Relaxed structures: Zr2CrPt

In Zr2CrPt, a fraction x of the Pt atoms was replaced by Ir. Every composition used one cell of 12 atoms with 3 of these sites, and the atoms and the lattice relaxed.

Zr2CrPt (Cmmm), spin-polarized, relaxed in r2SCAN:
{"group": "Cmmm", "cell": {"a": 4.687, "b": 4.688, "c": 6.483}, "sites": [["Cr", "2b", 0, 0.5, 0], ["Pt", "2c", 0, 0.5, 0.5], ["Zr", "4k", 0, 0, 0.2422]]}

Zr2CrPt (started in Cmmm), spin-polarized, relaxed in PBEsol (doubtful: it relaxed to a cell whose proportions differ from the given one's by over 8%):
{"group": "P4/mmm", "cell": {"a": 3.27, "c": 6.407}, "sites": [["Cr", "1c", 0.5, 0.5, 0], ["Pt", "1d", 0.5, 0.5, 0.5], ["Zr", "2g", 0, 0, 0.239]]}

Zr2CrPt (Cmmm), spin-polarized, relaxed in HSE06 (doubtful):
{"group": "Cmmm", "cell": {"a": 4.673, "b": 4.679, "c": 6.832}, "sites": [["Cr", "2b", 0, 0.5, 0], ["Pt", "2c", 0, 0.5, 0.5], ["Zr", "4k", 0, 0, 0.2524]]}

Zr6Cr3IrPt2 (Cmmm), spin-polarized, relaxed in PBEsol (doubtful: it relaxed to a cell whose proportions differ from the given one's by over 8%):
{"group": "Cmmm", "cell": {"a": 4.612, "b": 13.822, "c": 6.412}, "sites": [["Cr", "2b", 0, 0.5, 0], ["Cr", "4i", 0, 0.1667, 0], ["Ir", "2c", 0, 0.5, 0.5], ["Pt", "4j", 0, 0.1661, 0.5], ["Zr", "4k", 0, 0, 0.2418], ["Zr", "8n", 0, 0.3347, 0.2407]]}

Zr6Cr3IrPt2 (Cmmm), spin-polarized, relaxed in HSE06 (doubtful):
{"group": "Cmmm", "cell": {"a": 4.705, "b": 14.068, "c": 6.646}, "sites": [["Cr", "2b", 0, 0.5, 0], ["Cr", "4i", 0, 0.1647, 0], ["Ir", "2c", 0, 0.5, 0.5], ["Pt", "4j", 0, 0.1744, 0.5], ["Zr", "4k", 0, 0, 0.255], ["Zr", "8n", 0, 0.3389, 0.2517]]}

Zr2CrIr (Cmmm), spin-polarized, relaxed in r2SCAN:
{"group": "Cmmm", "cell": {"a": 4.635, "b": 4.637, "c": 6.555}, "sites": [["Cr", "2b", 0, 0.5, 0], ["Ir", "2c", 0, 0.5, 0.5], ["Zr", "4k", 0, 0, 0.2494]]}

Zr2CrIr (Cmmm), spin-polarized, relaxed in PBEsol (doubtful: it relaxed to a cell whose proportions differ from the given one's by over 8%):
{"group": "Cmmm", "cell": {"a": 4.571, "b": 4.573, "c": 6.46}, "sites": [["Cr", "2b", 0, 0.5, 0], ["Ir", "2c", 0, 0.5, 0.5], ["Zr", "4k", 0, 0, 0.2446]]}
